Relaxed structures: Al4Ti3C6

The amount of O in Al4Ti3C6 was varied, by putting it in place of one C atom (next to 3 Al and 3 Ti) in cells of 52 and 13 atoms. In each cell the atoms and the lattice relaxed.

Al4Ti3C6 (R-3m), relaxed in HISS:
{"group": "R-3m", "cell": {"a": 3.187, "c": 46.817}, "sites": [["Al", "6c", 0, 0, 0.1469], ["Al", "6c", 0, 0, 0.2348], ["C", "6c", 0, 0, 0.0783], ["C", "6c", 0, 0, 0.194], ["C", "6c", 0, 0, 0.3074], ["Ti", "3a", 0, 0, 0], ["Ti", "6c", 0, 0, 0.3852]]}

Al4Ti3C6 (R-3m), relaxed in HSE06:
{"group": "R-3m", "cell": {"a": 3.201, "c": 46.96}, "sites": [["Al", "6c", 0, 0, 0.1468], ["Al", "6c", 0, 0, 0.235], ["C", "6c", 0, 0, 0.0783], ["C", "6c", 0, 0, 0.1941], ["C", "6c", 0, 0, 0.3074], ["Ti", "3a", 0, 0, 0], ["Ti", "6c", 0, 0, 0.3851]]}

O substituting for C (next to 3 Al and 3 Ti) in Al4Ti3C6 (R-3m), 4.17% O, relaxed in r2SCAN:
{"group": "R3m", "cell": {"a": 6.425, "c": 47.125}, "sites": [["Al", "3a", 0, 0, 0.1477], ["Al", "3a", 0, 0, 0.2351], ["Al", "3a", 0, 0, 0.7653], ["Al", "3a", 0, 0, 0.8534], ["Al", "9b", 0.1667, 0.3334, 0.4807], ["Al", "9b", 0.1668, 0.3336, 0.5685], ["Al", "9b", 0.1668, 0.3337, 0.1871], ["Al", "9b", 0.1707, 0.3414, 0.0986], ["C", "3a", 0, 0, 0.1938], ["C", "3a", 0, 0, 0.3072], ["C", "3a", 0, 0, 0.6927], ["C", "3a", 0, 0, 0.8063], ["C", "3a", 0, 0, 0.9208], ["C", "9b", 0.0002, 0.5001, 0.9207], ["C", "9b", 0.0007, 0.5003, 0.8058], ["C", "9b", 0.0009, 0.5004, 0.307], ["C", "9b", 0.0029, 0.5014, 0.6931], ["C", "9b", 0.1667, 0.3334, 0.5272], ["C", "9b", 0.168, 0.3361, 0.4122], ["O", "3a", 0, 0, 0.0837], ["Ti", "3a", 0, 0, 0.0002], ["Ti", "3a", 0, 0, 0.384], ["Ti", "3a", 0, 0, 0.6148], ["Ti", "9b", 0.0009, 0.5005, 0.6149], ["Ti", "9b", 0.0023, 0.5012, 0.9991], ["Ti", "9b", 0.0172, 0.5086, 0.3832]]}

O substituting for C (next to 3 Al and 3 Ti) in Al4Ti3C6 (R-3m), 4.17% O, relaxed in PBEsol:
{"group": "R3m", "cell": {"a": 6.409, "c": 46.852}, "sites": [["Al", "3a", 0, 0, 0.1476], ["Al", "3a", 0, 0, 0.2357], ["Al", "3a", 0, 0, 0.7648], ["Al", "3a", 0, 0, 0.8536], ["Al", "9b", 0.0001, 0.5001, 0.1472], ["Al", "9b", 0.1668, 0.3337, 0.1874], ["Al", "9b", 0.1669, 0.3338, 0.5691], ["Al", "9b", 0.171, 0.342, 0.098], ["C", "3a", 0, 0, 0.194], ["C", "3a", 0, 0, 0.3072], ["C", "3a", 0, 0, 0.6923], ["C", "3a", 0, 0, 0.8061], ["C", "3a", 0, 0, 0.9214], ["C", "9b", 0.0001, 0.5, 0.9213], ["C", "9b", 0.0006, 0.5003, 0.3072], ["C", "9b", 0.0008, 0.5004, 0.8056], ["C", "9b", 0.0025, 0.5012, 0.6928], ["C", "9b", 0.1667, 0.3335, 0.5274], ["C", "9b", 0.1681, 0.3363, 0.4115], ["O", "3a", 0, 0, 0.0829], ["Ti", "3a", 0, 0, 0.0002], ["Ti", "3a", 0, 0, 0.3836], ["Ti", "3a", 0, 0, 0.6153], ["Ti", "9b", 0.0006, 0.5003, 0.6154], ["Ti", "9b", 0.0018, 0.5009, 0.9993], ["Ti", "9b", 0.0166, 0.5083, 0.3829]]}

O substituting for C (next to 3 Al and 3 Ti) in Al4Ti3C6 (R-3m), 4.17% O, relaxed in HISS:
{"group": "R3m", "cell": {"a": 6.368, "c": 46.899}, "sites": [["Al", "3a", 0, 0, 0.1477], ["Al", "3a", 0, 0, 0.2348], ["Al", "3a", 0, 0, 0.7656], ["Al", "3a", 0, 0, 0.8533], ["Al", "9b", 0.0002, 0.5001, 0.2349], ["Al", "9b", 0.1668, 0.3336, 0.4808], ["Al", "9b", 0.1668, 0.3337, 0.187], ["Al", "9b", 0.1711, 0.3422, 0.0989], ["C", "3a", 0, 0, 0.1938], ["C", "3a", 0, 0, 0.3075], ["C", "3a", 0, 0, 0.6929], ["C", "3a", 0, 0, 0.8062], ["C", "3a", 0, 0, 0.9214], ["C", "9b", 0.0004, 0.5002, 0.8057], ["C", "9b", 0.0005, 0.5002, 0.9212], ["C", "9b", 0.0013, 0.5007, 0.3072], ["C", "9b", 0.0034, 0.5017, 0.6933], ["C", "9b", 0.1667, 0.3334, 0.5273], ["C", "9b", 0.1682, 0.3363, 0.4118], ["O", "3a", 0, 0, 0.083], ["Ti", "3a", 0, 0, 0.0002], ["Ti", "3a", 0, 0, 0.3841], ["Ti", "3a", 0, 0, 0.6147], ["Ti", "9b", 0.0014, 0.5007, 0.6147], ["Ti", "9b", 0.0025, 0.5013, 0.999], ["Ti", "9b", 0.017, 0.5085, 0.3833]]}

O substituting for C (next to 3 Al and 3 Ti) in Al4Ti3C6 (R-3m), 4.17% O, relaxed in HSE06:
{"group": "R3m", "cell": {"a": 6.399, "c": 47.021}, "sites": [["Al", "3a", 0, 0, 0.1466], ["Al", "3a", 0, 0, 0.2346], ["Al", "3a", 0, 0, 0.765], ["Al", "3a", 0, 0, 0.8524], ["Al", "9b", 0.0002, 0.5001, 0.8527], ["Al", "9b", 0.0004, 0.5002, 0.1462], ["Al", "9b", 0.0084, 0.5042, 0.2346], ["Al", "9b", 0.1667, 0.3335, 0.0983], ["C", "3a", 0, 0, 0.0785], ["C", "3a", 0, 0, 0.1938], ["C", "3a", 0, 0, 0.3073], ["C", "3a", 0, 0, 0.6926], ["C", "3a", 0, 0, 0.8062], ["C", "9b", 0.0002, 0.5001, 0.806], ["C", "9b", 0.003, 0.5015, 0.9216], ["C", "9b", 0.1669, 0.3338, 0.4121], ["C", "9b", 0.1669, 0.3338, 0.5276], ["C", "9b", 0.1673, 0.3346, 0.0261], ["C", "9b", 0.1682, 0.3365, 0.6402], ["O", "3a", 0, 0, 0.9169], ["Ti", "3a", 0, 0, 0.3851], ["Ti", "3a", 0, 0, 0.616], ["Ti", "3a", 0, 0, 0.9997], ["Ti", "9b", 0.1673, 0.3346, 0.7184], ["Ti", "9b", 0.1679, 0.3358, 0.3343], ["Ti", "9b", 0.1753, 0.3505, 0.9502]]}

O substituting for C (next to 3 Al and 3 Ti) in Al4Ti3C6 (R-3m), 16.7% O, relaxed in r2SCAN:
13
Lattice="1.6124 2.7928 0 -3.2248 0 0 0 -1.8618 15.8616" pbc="T T T"
C -1.612 0.931 1.234
Ti 0 1.862 2.123
O 0 0 4.033
Al -1.612 0.931 4.781
C -1.612 0.931 6.638
Al 0 0 7.106
Al -1.612 0.931 9.009
C 0 0 9.22
Al 0 0 11.199
C -1.612 0.931 12.028
Ti -1.612 -0.931 13.37
C 0 0 14.543
Ti -1.612 0.931 15.745

O substituting for C (next to 3 Al and 3 Ti) in Al4Ti3C6 (R-3m), 16.7% O, relaxed in PBEsol:
13
Lattice="1.6101 2.7888 0 -3.2203 0 0 0 -1.8592 15.6914" pbc="T T T"
C -1.61 0.93 1.214
Ti 0 1.859 2.127
O 0 0 3.909
Al -1.61 0.93 4.678
C -1.61 0.93 6.541
Al 0 0 7.008
Al -1.61 0.93 8.921
C 0 0 9.126
Al 0 0 11.108
C -1.61 0.93 11.936
Ti -1.61 -0.93 13.258
C 0 0 14.41
Ti -1.61 0.93 15.603

O substituting for C (next to 3 Al and 3 Ti) in Al4Ti3C6 (R-3m), 16.7% O, relaxed in HISS:
13
Lattice="1.5978 2.7675 0 -3.1956 0 0 0 -1.845 15.8896" pbc="T T T"
C -1.598 0.923 1.201
Ti 0 1.845 2.057
O 0 0 4.087
Al -1.598 0.923 4.831
C -1.598 0.923 6.671
Al 0 0 7.146
Al -1.598 0.923 9.037
C 0 0 9.252
Al 0 0 11.219
C -1.598 0.922 12.059
Ti -1.598 -0.923 13.381
C 0 0 14.543
Ti -1.598 0.922 15.744

O substituting for C (next to 3 Al and 3 Ti) in Al4Ti3C6 (R-3m), 16.7% O, relaxed in HSE06:
13
Lattice="1.6057 2.7811 0 -3.2113 0 0 0 -1.8541 15.8885" pbc="T T T"
C -1.606 0.927 1.212
Ti 0 1.854 2.083
O 0 0 4.054
Al -1.606 0.927 4.803
C -1.606 0.927 6.658
Al 0 0 7.129
Al -1.606 0.927 9.033
C 0 0 9.249
Al 0 0 11.225
C -1.606 0.927 12.066
Ti -1.606 -0.927 13.392
C 0 0 14.556
Ti -1.606 0.927 15.759
